Relaxed structures from a DFT study of these cases:
- MoO2Cl2 adsorbed on a full inhibitor layer of trimethoxy(propyl)silane (bound by Si(nPr)(OMe)3 + H* → SiC5H13O2* + CH4O; 1.6 per nm²) on amorphous Ta2O5 with 4.7 OH per nm²
- the reaction O-H* + MoO2Cl2 → O-MoO2Cl* + HCl at a full inhibitor layer of trimethoxy(propyl)silane (bound by Si(nPr)(OMe)3 + H* → SiC5H13O2* + CH4O; 1.6 per nm²) on amorphous Ta2O5 with 4.7 OH per nm²
- the reaction O-H* + MoO2Cl2 → O-MoOCl2(OH)* at a full inhibitor layer of trimethoxy(propyl)silane (bound by Si(nPr)(OMe)3 + H* → SiC5H13O2* + CH4O; 1.6 per nm²) on amorphous Ta2O5 with 4.7 OH per nm²
- the reaction O-[C5H13O2Si]* + MoO2Cl2 → O-MoOCl2(O[C5H13O2Si])* at a full inhibitor layer of trimethoxy(propyl)silane (bound by Si(nPr)(OMe)3 + H* → SiC5H13O2* + CH4O; 1.6 per nm²) on amorphous Ta2O5 with 4.7 OH per nm²
- MoO2Cl2 adsorbed on a full inhibitor layer of trimethoxy(propyl)silane (bound by Si(nPr)(OMe)3 + H* → SiC5H13O2* + CH4O; 1.6 per nm²), less one molecule per cell, on amorphous Ta2O5 with 4.7 OH per nm²
- the reaction O-H* + MoO2Cl2 → O-MoO2Cl* + HCl at a full inhibitor layer of trimethoxy(propyl)silane (bound by Si(nPr)(OMe)3 + H* → SiC5H13O2* + CH4O; 1.6 per nm²), less one molecule per cell, on amorphous Ta2O5 with 4.7 OH per nm²
- the reaction O-[C5H13O2Si]* + MoO2Cl2 → O-MoO2Cl* + [C5H13O2Si]Cl at a full inhibitor layer of trimethoxy(propyl)silane (bound by Si(nPr)(OMe)3 + H* → SiC5H13O2* + CH4O; 1.6 per nm²), less one molecule per cell, on amorphous Ta2O5 with 4.7 OH per nm²

They can include metastable forms and reference structures, such as a clean host or a free molecule. Learned potentials proposed many of the starting structures, and made any amorphous part.

A slab (C5Cl2H24MoO70SiTa24), relaxed in r2SCAN+rVV10 with the first 49 atoms held:
127
Lattice="11.1278 0 0 -0.443 11.4116 0 0 0 27.5" pbc="T T F"
H 3.724 9.519 6
H 2.882 7.387 6.176
O 2.842 9.295 6.318
O 2.924 6.495 6.567
H 0.595 9.244 6.573
H 1.854 0.684 7.546
O 0.745 9.534 7.479
H 6.773 5.905 7.679
O 9.882 7.999 7.74
O 7.698 6.181 7.752
O 4.599 10.291 7.785
O 2.536 0.328 8.125
O 4.84 5.154 8.054
Ta 2.679 9.712 8.248
Ta 3.183 6.081 8.387
O 7.596 0.341 8.471
O 9.711 10.951 8.577
H 5.228 4.593 8.747
O 1.61 5.16 8.701
O 10.525 2.332 8.774
O 10.202 5.142 8.752
Ta 9.133 6.652 8.841
O 3.209 7.957 8.753
Ta 5.841 0.005 9.033
O 1.934 2.64 8.963
Ta 10.502 9.309 9.037
O 4.866 1.625 9.154
Ta 9.224 1.087 9.33
Ta 0.371 3.85 9.551
O 7.918 2.576 9.663
O 1.227 9.525 9.707
Ta 3.028 1.444 9.814
O 8.508 8.423 9.819
O 3.427 10.754 9.916
O -0.254 7.551 10.129
O 3.652 5.793 10.381
O 8.093 5.995 10.474
O 5.946 4.169 10.618
O 5.814 10.594 10.649
Ta 7.89 4.029 10.814
O 9.86 3.814 10.904
O 9.649 0.663 11.041
O 5.704 8.032 10.97
O 10.435 9.963 11.014
O 1.763 1.004 11.234
O 3.557 2.826 11.165
O 1.224 3.877 11.188
Ta 7.494 7.897 11.373
O 2.809 8.551 11.393
Ta 4.327 4.609 11.559
Ta 0.795 8.424 11.558
Ta 4.364 9.528 11.571
Ta -0.232 11.401 12.239
O -0.037 2.024 12.55
O 1.263 6.783 12.458
O 7.695 9.397 12.48
O 3.766 11.165 12.531
O 8.008 3.527 12.589
Ta 1.958 2.698 12.707
O 10.206 8.081 12.694
O 0.983 9.98 12.727
O 5.393 5.45 12.914
Ta 10.048 3.594 12.959
O 2.923 4.586 12.969
O 10.009 5.43 12.974
O 7.706 6.805 12.983
O 4.852 8.99 13.327
O 3.576 2.247 13.658
O 9.653 11.116 13.693
O 1.611 0.859 13.778
O 0.792 3.906 13.825
Ta 1.714 5.801 14.049
Ta 3.456 0.347 14.101
Ta 9.645 7.011 14.078
Ta 8.153 10.146 14.192
Ta 6.518 5.915 14.344
O 3.079 7.093 14.336
O 6.615 11.211 14.287
O 9.417 3.138 14.724
O 0.148 6.68 14.918
O 2.89 9.984 14.947
Ta 4.074 8.523 15.027
O 8.662 8.473 14.958
O 8.386 5.644 15.104
O 5.718 7.283 15.197
O 6.312 4.365 15.431
O 4.755 0.754 15.502
Ta 8.097 3.747 15.902
O 2.162 5.183 15.861
H 0.565 2.607 15.979
Ta 6.48 0.337 16.137
O 7.346 2.018 16.171
O 7.906 10.694 16.209
O 5.301 9.661 16.253
H 2.186 2.165 16.448
H 5.936 9.079 16.71
C 1.263 2.626 16.825
H 3.182 6.818 16.831
H 0.125 11.375 16.832
H 10.205 0.905 16.873
O 3.504 7.738 16.868
H 8.346 10.314 16.975
Si 1.607 4.402 17.182
C 11.061 0.583 17.472
O 8.858 4.142 17.535
H 4.518 4.529 17.457
H 0.559 7.111 17.452
H 9.806 4.455 17.666
O 0.175 5.071 17.69
O 6.301 0.24 17.99
C 0.691 1.8 17.986
C 0.146 6.423 18.193
Cl 2.127 9.851 18.246
Cl 6.006 7.409 18.344
H 10.254 11.373 18.295
C 4.005 4.227 18.376
O 2.655 4.695 18.393
H 10.231 6.683 18.378
H 4.038 3.136 18.459
H 0.011 2.41 18.591
H 1.499 1.492 18.655
H 5.54 11.043 18.685
Mo 3.949 8.516 18.812
H 0.713 6.488 19.122
H 4.521 4.666 19.228
O 4.77 9.775 19.613
O 3.312 7.51 19.983

A slab (C5Cl2H24MoO70SiTa24), relaxed in r2SCAN+rVV10 with the first 49 atoms held:
127
Lattice="11.1278 0 0 -0.443 11.4116 0 0 0 27.5" pbc="T T F"
H 3.724 9.519 6
H 2.882 7.387 6.176
O 2.842 9.295 6.318
O 2.924 6.495 6.567
H 0.595 9.244 6.573
H 1.854 0.684 7.546
O 0.745 9.534 7.479
H 6.773 5.905 7.679
O 9.882 7.999 7.74
O 7.698 6.181 7.752
O 4.599 10.291 7.785
O 2.536 0.328 8.125
O 4.84 5.154 8.054
Ta 2.679 9.712 8.248
Ta 3.183 6.081 8.387
O 7.596 0.341 8.471
O 9.711 10.951 8.577
H 5.228 4.593 8.747
O 1.61 5.16 8.701
O 10.525 2.332 8.774
O 10.202 5.142 8.752
Ta 9.133 6.652 8.841
O 3.209 7.957 8.753
Ta 5.841 0.005 9.033
O 1.934 2.64 8.963
Ta 10.502 9.309 9.037
O 4.866 1.625 9.154
Ta 9.224 1.087 9.33
Ta 0.371 3.85 9.551
O 7.918 2.576 9.663
O 1.227 9.525 9.707
Ta 3.028 1.444 9.814
O 8.508 8.423 9.819
O 3.427 10.754 9.916
O -0.254 7.551 10.129
O 3.652 5.793 10.381
O 8.093 5.995 10.474
O 5.946 4.169 10.618
O 5.814 10.594 10.649
Ta 7.89 4.029 10.814
O 9.86 3.814 10.904
O 9.649 0.663 11.041
O 5.704 8.032 10.97
O 10.435 9.963 11.014
O 1.763 1.004 11.234
O 3.557 2.826 11.165
O 1.224 3.877 11.188
Ta 7.494 7.897 11.373
O 2.809 8.551 11.393
Ta 4.324 4.608 11.558
Ta 0.792 8.415 11.564
Ta 4.362 9.524 11.577
Ta -0.222 11.399 12.23
O -0.041 2.021 12.55
O 1.275 6.794 12.488
O 7.686 9.396 12.486
O 8.005 3.527 12.588
O 3.772 11.162 12.551
Ta 1.954 2.697 12.707
O 10.193 8.076 12.683
O 0.98 9.969 12.731
O 5.389 5.452 12.91
Ta 10.042 3.589 12.965
O 2.922 4.595 12.977
O 10.015 5.425 12.982
O 7.707 6.801 12.978
O 4.825 8.973 13.337
O 1.626 0.853 13.746
O 3.578 2.257 13.668
O 9.667 11.114 13.686
O 0.788 3.891 13.827
Ta 3.472 0.363 14.117
Ta 1.71 5.787 14.078
Ta 9.642 7.014 14.079
Ta 8.168 10.154 14.189
Ta 6.52 5.915 14.335
O 6.656 11.253 14.289
O 3.058 7.081 14.444
O 9.405 3.158 14.733
O 0.142 6.693 14.919
O 8.668 8.48 14.962
O 2.911 9.998 14.985
O 8.383 5.659 15.103
Ta 4.083 8.529 15.059
O 5.724 7.284 15.183
O 6.314 4.366 15.425
O 4.799 0.763 15.5
H 0.044 0.616 15.946
Ta 8.094 3.772 15.923
O 2.058 5.101 15.879
H 2.223 1.911 15.977
Ta 6.516 0.351 16.143
O 7.368 2.042 16.218
O 5.37 9.671 16.219
O 7.965 10.726 16.208
H 0.945 10.962 16.38
H -0.035 2.89 16.548
C 0.812 0.421 16.697
H 6.016 9.083 16.654
C 1.675 1.664 16.896
H 3.281 6.865 16.972
O 3.626 7.774 16.958
H 8.357 10.274 16.961
C 0.795 2.858 17.266
Si 1.45 4.585 17.3
H 0.592 7.427 17.348
H 4.372 4.551 17.423
H 0.317 0.163 17.637
O 8.829 4.246 17.551
H 2.436 1.482 17.659
H 9.703 4.704 17.711
O 0.096 5.437 17.735
O 6.337 0.233 17.993
C 0.151 6.815 18.137
H 0.331 2.678 18.243
Cl 6.256 7.437 18.239
H 10.256 7.147 18.318
C 3.903 4.403 18.402
O 2.576 4.934 18.428
Cl 2.365 9.833 18.515
H 3.898 3.335 18.634
H 5.671 11.029 18.719
Mo 4.215 8.486 18.897
H 0.735 6.916 19.053
H 4.485 4.926 19.16
O 5.079 9.713 19.704
O 3.672 7.416 20.057

A slab (C5H24O68SiTa24), relaxed in r2SCAN+rVV10 with the first 49 atoms held:
122
Lattice="11.1278 0 0 -0.443 11.4116 0 0 0 27.5" pbc="T T F"
H 3.724 9.519 6
H 2.882 7.387 6.176
O 2.842 9.295 6.318
O 2.924 6.495 6.567
H 0.595 9.244 6.573
H 1.854 0.684 7.546
O 0.745 9.534 7.479
H 6.773 5.905 7.679
O 9.882 7.999 7.74
O 7.698 6.181 7.752
O 4.599 10.291 7.785
O 2.536 0.328 8.125
O 4.84 5.154 8.054
Ta 2.679 9.712 8.248
Ta 3.183 6.081 8.387
O 7.596 0.341 8.471
O 9.711 10.951 8.577
H 5.228 4.593 8.747
O 1.61 5.16 8.701
O 10.525 2.332 8.774
O 10.202 5.142 8.752
Ta 9.133 6.652 8.841
O 3.209 7.957 8.753
Ta 5.841 0.005 9.033
O 1.934 2.64 8.963
Ta 10.502 9.309 9.037
O 4.866 1.625 9.154
Ta 9.224 1.087 9.33
Ta 0.371 3.85 9.551
O 7.918 2.576 9.663
O 1.227 9.525 9.707
Ta 3.028 1.444 9.814
O 8.508 8.423 9.819
O 3.427 10.754 9.916
O -0.254 7.551 10.129
O 3.652 5.793 10.381
O 8.093 5.995 10.474
O 5.946 4.169 10.618
O 5.814 10.594 10.649
Ta 7.89 4.029 10.814
O 9.86 3.814 10.904
O 9.649 0.663 11.041
O 5.704 8.032 10.97
O 10.435 9.963 11.014
O 1.763 1.004 11.234
O 3.557 2.826 11.165
O 1.224 3.877 11.188
Ta 7.494 7.897 11.373
O 2.809 8.551 11.393
Ta 0.807 8.427 11.547
Ta 4.328 4.611 11.557
Ta 4.377 9.51 11.612
Ta -0.211 11.403 12.218
O 1.235 6.77 12.428
O 7.699 9.415 12.463
O 3.767 11.197 12.523
O -0.043 2.026 12.553
O 8.01 3.515 12.585
Ta 1.951 2.709 12.709
O 10.195 8.096 12.694
O 0.991 9.979 12.725
O 5.383 5.465 12.92
Ta 10.047 3.601 12.955
O 2.92 4.598 12.962
O 9.967 5.439 12.985
O 7.685 6.829 13.001
O 4.814 8.983 13.345
O 3.563 2.279 13.683
O 9.697 11.112 13.693
O 1.62 0.865 13.761
O 0.779 3.923 13.807
Ta 1.738 5.833 14.03
Ta 3.467 0.368 14.088
Ta 9.646 7.029 14.076
Ta 8.184 10.168 14.156
O 6.694 11.317 14.24
O 3.076 7.122 14.293
Ta 6.493 5.942 14.356
O 9.415 3.159 14.737
O 0.15 6.695 14.908
O 8.654 8.5 14.962
O 2.9 10.055 15.011
O 8.365 5.683 15.13
Ta 4.016 8.534 15.153
O 5.673 7.253 15.284
O 6.314 4.359 15.405
O 4.809 0.794 15.47
H 0.799 2.464 15.822
O 2.161 5.152 15.829
Ta 8.102 3.786 15.903
Ta 6.529 0.378 16.065
O 5.447 9.706 16.104
O 7.354 2.061 16.245
O 8.003 10.789 16.164
H 0.093 0.129 16.439
H 2.388 2.157 16.484
H 6.113 9.118 16.478
C 1.387 2.54 16.742
O 3.406 7.881 16.845
H 8.444 10.401 16.924
H 3.114 6.975 17.005
Si 1.636 4.331 17.124
H 1.213 11.194 17.176
H 4.466 4.703 17.25
C 0.664 0.203 17.369
H 0.659 6.98 17.425
O 8.828 4.192 17.56
H 9.8 4.412 17.674
O 0.198 4.957 17.674
C 0.761 1.656 17.823
O 6.328 0.159 17.958
H 10.888 2.03 18.065
C 0.146 6.321 18.127
H -0.258 10.987 18.126
C 4.079 4.331 18.204
H 10.224 6.611 18.178
H 4.269 3.255 18.26
O 2.687 4.609 18.347
H 5.472 10.828 18.401
H 1.341 1.722 18.749
H 4.607 4.823 19.021
H 0.6 6.4 19.116

A slab (C5H24O68SiTa24), relaxed in r2SCAN+rVV10 with the first 49 atoms held:
122
Lattice="11.1278 0 0 -0.443 11.4116 0 0 0 27.5" pbc="T T F"
H 3.724 9.519 6
H 2.882 7.387 6.176
O 2.842 9.295 6.318
O 2.924 6.495 6.567
H 0.595 9.244 6.573
H 1.854 0.684 7.546
O 0.745 9.534 7.479
H 6.773 5.905 7.679
O 9.882 7.999 7.74
O 7.698 6.181 7.752
O 4.599 10.291 7.785
O 2.536 0.328 8.125
O 4.84 5.154 8.054
Ta 2.679 9.712 8.248
Ta 3.183 6.081 8.387
O 7.596 0.341 8.471
O 9.711 10.951 8.577
H 5.228 4.593 8.747
O 1.61 5.16 8.701
O 10.525 2.332 8.774
O 10.202 5.142 8.752
Ta 9.133 6.652 8.841
O 3.209 7.957 8.753
Ta 5.841 0.005 9.033
O 1.934 2.64 8.963
Ta 10.502 9.309 9.037
O 4.866 1.625 9.154
Ta 9.224 1.087 9.33
Ta 0.371 3.85 9.551
O 7.918 2.576 9.663
O 1.227 9.525 9.707
Ta 3.028 1.444 9.814
O 8.508 8.423 9.819
O 3.427 10.754 9.916
O -0.254 7.551 10.129
O 3.652 5.793 10.381
O 8.093 5.995 10.474
O 5.946 4.169 10.618
O 5.814 10.594 10.649
Ta 7.89 4.029 10.814
O 9.86 3.814 10.904
O 9.649 0.663 11.041
O 5.704 8.032 10.97
O 10.435 9.963 11.014
O 1.763 1.004 11.234
O 3.557 2.826 11.165
O 1.224 3.877 11.188
Ta 7.494 7.897 11.373
O 2.809 8.551 11.393
Ta 0.807 8.433 11.543
Ta 4.326 4.608 11.556
Ta 4.379 9.505 11.615
Ta -0.205 11.406 12.212
O 1.23 6.777 12.427
O 7.688 9.417 12.465
O 3.769 11.201 12.515
O -0.045 2.024 12.556
O 8.007 3.508 12.584
Ta 1.947 2.713 12.717
O 10.169 8.095 12.669
O 0.992 9.978 12.726
O 5.378 5.459 12.922
Ta 10.039 3.595 12.962
O 2.914 4.604 12.966
O 9.961 5.432 12.989
O 7.67 6.825 13.001
O 4.811 8.978 13.344
O 3.566 2.286 13.684
O 9.719 11.102 13.693
O 1.628 0.87 13.768
O 0.774 3.919 13.813
Ta 1.724 5.837 14.023
Ta 3.481 0.372 14.082
Ta 9.627 7.037 14.06
Ta 8.195 10.18 14.146
O 6.763 11.397 14.226
O 3.062 7.125 14.314
Ta 6.486 5.932 14.359
O 9.402 3.171 14.748
O 0.136 6.728 14.881
O 8.651 8.507 14.966
O 2.916 10.06 15.007
O 8.357 5.693 15.138
Ta 4.016 8.529 15.166
O 5.658 7.234 15.292
O 4.861 0.798 15.427
O 6.32 4.336 15.393
O 2.062 5.184 15.839
Ta 8.101 3.8 15.926
O 5.516 9.715 16.012
Ta 6.566 0.393 16.054
O 8.032 10.795 16.163
O 7.383 2.074 16.323
H 3.001 2.443 16.424
H 6.173 9.117 16.387
H 1.55 0.404 16.703
H 0.519 2.726 16.893
O 3.459 7.976 16.892
H 8.403 10.319 16.91
Si 1.535 4.854 17.315
H 3.286 7.135 17.348
H 0.649 7.502 17.337
H 3.158 0.102 17.377
C 2.554 2.2 17.394
H 10.031 7.206 17.415
C 2.257 0.708 17.483
C 1.295 3.048 17.603
O 8.824 4.281 17.572
H 9.711 4.718 17.687
O 0.056 5.523 17.684
C -0.131 6.935 17.846
O 6.301 0.104 17.936
H 3.315 2.467 18.135
O 2.656 5.585 18.287
H 5.416 10.748 18.305
H 1.798 0.463 18.445
H 0.874 2.872 18.6
H -0.13 7.18 18.911
C 2.611 5.468 19.703
H 2.746 4.428 20.012
H 1.661 5.834 20.104
H 3.422 6.064 20.119

A slab (C5ClH23MoO70SiTa24), relaxed in r2SCAN+rVV10 with the first 49 atoms held:
125
Lattice="11.1278 0 0 -0.443 11.4116 0 0 0 27.5" pbc="T T F"
H 3.724 9.519 6
H 2.882 7.387 6.176
O 2.842 9.295 6.318
O 2.924 6.495 6.567
H 0.595 9.244 6.573
H 1.854 0.684 7.546
O 0.745 9.534 7.479
H 6.773 5.905 7.679
O 9.882 7.999 7.74
O 7.698 6.181 7.752
O 4.599 10.291 7.785
O 2.536 0.328 8.125
O 4.84 5.154 8.054
Ta 2.679 9.712 8.248
Ta 3.183 6.081 8.387
O 7.596 0.341 8.471
O 9.711 10.951 8.577
H 5.228 4.593 8.747
O 1.61 5.16 8.701
O 10.525 2.332 8.774
O 10.202 5.142 8.752
Ta 9.133 6.652 8.841
O 3.209 7.957 8.753
Ta 5.841 0.005 9.033
O 1.934 2.64 8.963
Ta 10.502 9.309 9.037
O 4.866 1.625 9.154
Ta 9.224 1.087 9.33
Ta 0.371 3.85 9.551
O 7.918 2.576 9.663
O 1.227 9.525 9.707
Ta 3.028 1.444 9.814
O 8.508 8.423 9.819
O 3.427 10.754 9.916
O -0.254 7.551 10.129
O 3.652 5.793 10.381
O 8.093 5.995 10.474
O 5.946 4.169 10.618
O 5.814 10.594 10.649
Ta 7.89 4.029 10.814
O 9.86 3.814 10.904
O 9.649 0.663 11.041
O 5.704 8.032 10.97
O 10.435 9.963 11.014
O 1.763 1.004 11.234
O 3.557 2.826 11.165
O 1.224 3.877 11.188
Ta 7.494 7.897 11.373
O 2.809 8.551 11.393
Ta 0.786 8.445 11.549
Ta 4.33 4.607 11.557
Ta 4.364 9.524 11.554
Ta 0.211 0.006 12.231
O 1.257 6.768 12.411
O -0.041 2.036 12.536
O 7.705 9.393 12.474
O 3.762 11.121 12.541
O 8.005 3.531 12.589
Ta 1.95 2.705 12.725
O 10.205 8.071 12.688
O 0.993 9.994 12.714
O 5.39 5.46 12.898
Ta 10.044 3.592 12.978
O 2.927 4.578 12.988
O 10.004 5.424 12.961
O 7.684 6.805 12.987
O 4.905 8.962 13.315
O 3.555 2.206 13.644
O 9.683 11.11 13.695
O 1.572 0.861 13.789
O 0.796 3.91 13.864
Ta 1.743 5.869 13.992
Ta 3.411 0.293 14.102
Ta 9.62 6.997 14.069
Ta 8.175 10.154 14.184
O 6.691 11.285 14.232
O 3.088 7.102 14.303
Ta 6.525 5.863 14.35
O 9.393 3.071 14.719
O 0.145 6.701 14.873
O 2.862 9.927 14.928
O 8.658 8.459 14.956
Ta 4.205 8.576 15.02
O 8.367 5.605 15.109
O 6.293 4.236 15.316
O 5.669 7.129 15.31
O 4.729 0.729 15.455
Ta 8.022 3.602 15.883
O 2.14 5.406 15.979
O 5.337 9.695 16.018
Ta 6.422 0.168 16.092
O 7.315 1.912 16.249
O 7.96 10.667 16.194
H 0.613 2.729 16.31
H 1.579 0.335 16.444
H 3.088 2.383 16.515
H 2.867 6.695 16.492
O 3.372 7.522 16.848
H 8.172 10.018 16.871
C 1.136 2.961 17.247
H 0.401 7.441 17.25
C 2.125 0.632 17.347
C 2.419 2.127 17.344
Si 1.41 4.782 17.275
H 3.04 0.04 17.413
O 8.702 4.108 17.542
H 9.557 4.596 17.644
O -0.073 5.437 17.614
H 9.841 7.09 17.656
C -0.25 6.836 17.882
O 6.244 0.018 17.981
H 0.439 2.686 18.047
H 1.487 0.366 18.194
H 2.974 2.387 18.252
H 5.596 10.605 18.439
O 2.445 5.289 18.493
Mo 4.073 7.315 18.629
O 5.112 8.639 18.69
H -0.044 7.042 18.934
Cl 5.466 5.59 19.099
H 1.654 3.86 19.795
C 2.129 4.842 19.826
O 2.958 7.624 19.849
H 1.467 5.557 20.313
H 3.058 4.765 20.389

A slab (C5H24O68SiTa24), relaxed in r2SCAN+rVV10 with the first 49 atoms held:
122
Lattice="11.1278 0 0 -0.443 11.4116 0 0 0 27.5" pbc="T T F"
H 3.724 9.519 6
H 2.882 7.387 6.176
O 2.842 9.295 6.318
O 2.924 6.495 6.567
H 0.595 9.244 6.573
H 1.854 0.684 7.546
O 0.745 9.534 7.479
H 6.773 5.905 7.679
O 9.882 7.999 7.74
O 7.698 6.181 7.752
O 4.599 10.291 7.785
O 2.536 0.328 8.125
O 4.84 5.154 8.054
Ta 2.679 9.712 8.248
Ta 3.183 6.081 8.387
O 7.596 0.341 8.471
O 9.711 10.951 8.577
H 5.228 4.593 8.747
O 1.61 5.16 8.701
O 10.525 2.332 8.774
O 10.202 5.142 8.752
Ta 9.133 6.652 8.841
O 3.209 7.957 8.753
Ta 5.841 0.005 9.033
O 1.934 2.64 8.963
Ta 10.502 9.309 9.037
O 4.866 1.625 9.154
Ta 9.224 1.087 9.33
Ta 0.371 3.85 9.551
O 7.918 2.576 9.663
O 1.227 9.525 9.707
Ta 3.028 1.444 9.814
O 8.508 8.423 9.819
O 3.427 10.754 9.916
O -0.254 7.551 10.129
O 3.652 5.793 10.381
O 8.093 5.995 10.474
O 5.946 4.169 10.618
O 5.814 10.594 10.649
Ta 7.89 4.029 10.814
O 9.86 3.814 10.904
O 9.649 0.663 11.041
O 5.704 8.032 10.97
O 10.435 9.963 11.014
O 1.763 1.004 11.234
O 3.557 2.826 11.165
O 1.224 3.877 11.188
Ta 7.494 7.897 11.373
O 2.809 8.551 11.393
Ta 0.807 8.427 11.547
Ta 4.328 4.611 11.557
Ta 4.377 9.51 11.612
Ta -0.211 11.403 12.219
O 1.234 6.77 12.429
O 7.698 9.415 12.462
O 3.768 11.197 12.523
O -0.042 2.025 12.553
O 8.01 3.515 12.585
Ta 1.953 2.709 12.708
O 10.193 8.096 12.693
O 0.99 9.979 12.726
O 5.384 5.463 12.922
Ta 10.048 3.601 12.954
O 2.919 4.598 12.962
O 9.969 5.439 12.986
O 7.683 6.829 13.001
O 4.815 8.982 13.344
O 3.564 2.281 13.683
O 9.695 11.114 13.692
O 1.622 0.865 13.76
O 0.78 3.923 13.807
Ta 1.737 5.833 14.03
Ta 3.469 0.369 14.088
Ta 9.645 7.029 14.076
Ta 8.183 10.168 14.156
O 6.69 11.311 14.242
O 3.077 7.121 14.291
Ta 6.493 5.94 14.358
O 9.416 3.158 14.736
O 0.15 6.699 14.909
O 8.652 8.499 14.961
O 2.903 10.055 15.007
O 8.366 5.682 15.13
Ta 4.017 8.533 15.152
O 5.672 7.251 15.286
O 6.317 4.358 15.409
O 4.81 0.796 15.473
H 0.8 2.466 15.812
O 2.156 5.159 15.832
Ta 8.106 3.785 15.904
Ta 6.53 0.378 16.068
O 5.442 9.703 16.111
O 7.358 2.06 16.245
O 8.001 10.788 16.165
H 0.082 0.137 16.41
H 2.391 2.143 16.461
H 6.109 9.117 16.488
C 1.395 2.531 16.728
O 3.39 7.879 16.838
H 8.45 10.407 16.923
H 3.055 6.982 16.966
Si 1.653 4.318 17.124
H 1.197 11.177 17.142
C 0.655 0.196 17.34
H 0.604 6.965 17.418
H 4.53 5.167 17.463
O 8.838 4.191 17.559
H 4.341 3.417 17.666
H 9.811 4.401 17.677
O 0.222 4.932 17.704
C 0.769 1.644 17.807
O 6.33 0.161 17.96
H 10.902 2.026 18.06
C 4.126 4.391 18.119
H -0.274 10.979 18.092
C 0.175 6.295 18.164
O 2.727 4.576 18.331
H 10.255 6.556 18.314
H 5.462 10.838 18.408
H 1.358 1.694 18.728
H 4.622 4.446 19.088
H 0.716 6.387 19.106

A slab (C5Cl2H24MoO70SiTa24), relaxed in r2SCAN+rVV10 with the first 49 atoms held:
127
Lattice="11.1278 0 0 -0.443 11.4116 0 0 0 27.5" pbc="T T F"
H 3.724 9.519 6
H 2.882 7.387 6.176
O 2.842 9.295 6.318
O 2.924 6.495 6.567
H 0.595 9.244 6.573
H 1.854 0.684 7.546
O 0.745 9.534 7.479
H 6.773 5.905 7.679
O 9.882 7.999 7.74
O 7.698 6.181 7.752
O 4.599 10.291 7.785
O 2.536 0.328 8.125
O 4.84 5.154 8.054
Ta 2.679 9.712 8.248
Ta 3.183 6.081 8.387
O 7.596 0.341 8.471
O 9.711 10.951 8.577
H 5.228 4.593 8.747
O 1.61 5.16 8.701
O 10.525 2.332 8.774
O 10.202 5.142 8.752
Ta 9.133 6.652 8.841
O 3.209 7.957 8.753
Ta 5.841 0.005 9.033
O 1.934 2.64 8.963
Ta 10.502 9.309 9.037
O 4.866 1.625 9.154
Ta 9.224 1.087 9.33
Ta 0.371 3.85 9.551
O 7.918 2.576 9.663
O 1.227 9.525 9.707
Ta 3.028 1.444 9.814
O 8.508 8.423 9.819
O 3.427 10.754 9.916
O -0.254 7.551 10.129
O 3.652 5.793 10.381
O 8.093 5.995 10.474
O 5.946 4.169 10.618
O 5.814 10.594 10.649
Ta 7.89 4.029 10.814
O 9.86 3.814 10.904
O 9.649 0.663 11.041
O 5.704 8.032 10.97
O 10.435 9.963 11.014
O 1.763 1.004 11.234
O 3.557 2.826 11.165
O 1.224 3.877 11.188
Ta 7.494 7.897 11.373
O 2.809 8.551 11.393
Ta 4.325 4.61 11.561
Ta 0.789 8.418 11.565
Ta 4.361 9.526 11.568
Ta -0.228 11.401 12.234
O -0.035 2.024 12.54
O 1.271 6.79 12.479
O 7.701 9.396 12.475
O 3.771 11.141 12.546
O 8.01 3.525 12.587
Ta 1.959 2.698 12.706
O 10.202 8.079 12.697
O 0.985 9.978 12.725
Ta 10.055 3.596 12.947
O 5.386 5.461 12.912
O 2.923 4.589 12.979
O 9.995 5.433 12.965
O 7.691 6.81 12.99
O 4.857 8.961 13.34
O 3.574 2.237 13.645
O 9.656 11.115 13.684
O 1.605 0.856 13.77
O 0.786 3.909 13.818
Ta 3.445 0.335 14.11
Ta 1.713 5.803 14.076
Ta 9.635 7.005 14.079
Ta 8.164 10.141 14.195
O 6.591 11.171 14.272
Ta 6.513 5.898 14.351
O 3.064 7.095 14.406
O 9.427 3.108 14.71
O 0.132 6.667 14.912
Ta 4.12 8.526 15.04
O 8.651 8.473 14.959
O 2.897 9.978 14.952
O 8.383 5.633 15.1
O 5.691 7.212 15.272
O 6.323 4.325 15.396
O 4.761 0.775 15.482
H 0.903 2.41 15.8
Ta 8.114 3.722 15.881
O 2.085 5.164 15.9
Ta 6.486 0.323 16.101
O 7.345 2.008 16.18
O 5.331 9.687 16.215
O 7.983 10.775 16.182
H 0.149 0.099 16.4
H 2.533 2.117 16.382
C 1.537 2.47 16.69
H 2.876 7.002 16.71
O 3.431 7.778 16.915
H 8.369 10.324 16.938
H 1.309 11.099 17.001
Si 1.714 4.241 17.19
H 5.191 9.466 17.163
C 0.791 0.128 17.286
H 4.55 5.174 17.397
O 8.902 4.12 17.502
H 9.881 4.334 17.622
H 4.528 3.424 17.707
C 0.966 1.557 17.779
O 0.291 4.715 17.91
Cl 0.801 8.109 17.871
O 6.274 0.205 17.97
H -0.004 1.948 18.106
C 4.238 4.402 18.106
H -0.082 10.895 18.055
O 2.836 4.468 18.344
H 5.398 10.966 18.542
H 1.614 1.568 18.661
O 4.346 9.413 18.652
Mo 2.916 8.462 18.846
H 4.744 4.566 19.056
C 0.197 5.078 19.305
H 10.47 5.744 19.413
H 1.103 5.584 19.629
O 3.318 7.098 19.723
H 0.043 4.178 19.903
Cl 1.903 9.813 20.392
